Relaxed structures: P-3m1 Ag2BaS2(0001) on Pnma GeS(100)

2 cells of Ag2BaS2(0001) on 2 of GeS(100), with [11-20] along [001]; the film is strained by +1.3% and −4.4% in the plane and +1.6% along its normal. The learned potential PET-MAD placed the film on the substrate, for up to three pairs of terminations. DFT then relaxed up to 6 Å on each side of the interface, with the rest of the substrate held and the rest of the film rigid, and the same atoms of each slab alone.

The interface (16 Ag, 8 Ba, 20 Ge and 36 S atoms), relaxed in r2SCAN+rVV10:
80
Lattice="0 4.4093 0 -7.2042 0 0 0 0 67.2" pbc="T T F"
Ge -4.503 2.646 6.869
Ge -0.901 2.646 6.869
S -6.301 4.247 7.179
S -2.699 4.247 7.179
S -4.499 2.056 9.211
S -0.897 2.056 9.211
Ge -6.3 0.457 9.512
Ge -2.698 0.457 9.512
Ge -4.503 3.83 12.233
Ge -0.9 3.83 12.233
S -6.304 2.235 12.529
S -2.702 2.235 12.529
S -4.503 0.03 14.598
S -0.9 0.03 14.598
Ge -6.304 1.626 14.894
Ge -2.702 1.626 14.894
Ge -4.503 2.784 17.493
Ge -0.9 2.784 17.493
S -6.304 4.379 17.788
S -2.702 4.379 17.788
S -4.503 2.174 19.858
S -0.9 2.174 19.858
Ge -6.304 0.579 20.153
Ge -2.702 0.579 20.153
Ge -4.503 3.83 22.752
Ge -0.9 3.83 22.752
S -6.304 2.235 23.048
S -2.702 2.235 23.048
S -4.503 0.03 25.117
S -0.9 0.03 25.117
Ge -6.304 1.626 25.413
Ge -2.702 1.626 25.413
Ge -0.909 2.676 28.041
Ge -4.502 2.645 28.155
S -6.292 4.258 28.422
S -2.718 4.253 28.386
S -0.922 2.073 30.363
S -4.494 2.022 30.55
Ge -6.361 0.504 30.744
Ge -2.647 0.416 30.773
Ag -6.963 4.118 33.187
Ag -3.412 1.99 33.257
S -0.93 1.949 33.895
S -4.527 4.172 33.999
Ba -5.711 1.954 35.874
Ba -2.079 4.16 35.853
S -3.242 1.952 37.732
S -6.848 4.157 37.75
Ag -0.772 1.95 38.634
Ag -4.374 4.155 38.634
Ag -3.301 1.95 40.4
Ag -6.903 4.155 40.4
S -0.863 1.951 41.301
S -4.465 4.156 41.301
Ba -5.639 1.951 43.176
Ba -2.037 4.156 43.176
S -3.211 1.951 45.052
S -6.813 4.156 45.052
Ag -0.772 1.95 45.952
Ag -4.374 4.155 45.952
Ag -3.301 1.95 47.718
Ag -6.903 4.155 47.718
S -0.863 1.951 48.619
S -4.465 4.156 48.619
Ba -5.639 1.951 50.493
Ba -2.037 4.156 50.493
S -3.211 1.951 52.369
S -6.813 4.156 52.369
Ag -0.772 1.95 53.269
Ag -4.374 4.155 53.269
Ag -3.301 1.95 55.035
Ag -6.903 4.155 55.035
S -0.839 1.951 55.949
S -4.441 4.155 55.949
Ba -5.588 1.952 57.82
Ba -1.986 4.157 57.82
S -3.167 1.95 59.78
S -6.769 4.155 59.78
Ag -0.705 1.949 60.289
Ag -4.307 4.154 60.289

The strained slab of P-3m1 Ag2BaS2(0001) alone (16 Ag, 8 Ba and 16 S atoms), relaxed in r2SCAN+rVV10:
40
Lattice="0 4.4093 0 -7.2042 0 0 0 0 40.32" pbc="T T F"
Ag -3.38 1.923 6.706
Ag -6.981 4.123 6.71
S -0.917 1.919 7.219
S -4.519 4.127 7.219
Ba -5.699 1.924 9.176
Ba -2.096 4.128 9.178
S -3.242 1.923 11.048
S -6.843 4.128 11.048
Ag -0.78 1.925 11.959
Ag -4.382 4.129 11.959
Ag -3.308 1.925 13.725
Ag -6.91 4.129 13.725
S -0.871 1.926 14.626
S -4.473 4.13 14.626
Ba -5.647 1.926 16.501
Ba -2.045 4.13 16.501
S -3.219 1.925 18.377
S -6.821 4.13 18.377
Ag -0.78 1.925 19.277
Ag -4.382 4.129 19.277
Ag -3.308 1.925 21.043
Ag -6.91 4.129 21.043
S -0.871 1.926 21.944
S -4.473 4.13 21.944
Ba -5.647 1.926 23.818
Ba -2.045 4.13 23.818
S -3.219 1.925 25.694
S -6.821 4.13 25.694
Ag -0.78 1.925 26.594
Ag -4.382 4.129 26.594
Ag -3.308 1.925 28.36
Ag -6.91 4.129 28.36
S -0.846 1.925 29.274
S -4.449 4.13 29.274
Ba -5.595 1.927 31.145
Ba -1.993 4.131 31.145
S -3.175 1.925 33.105
S -6.777 4.13 33.105
Ag -0.712 1.923 33.614
Ag -4.314 4.128 33.614
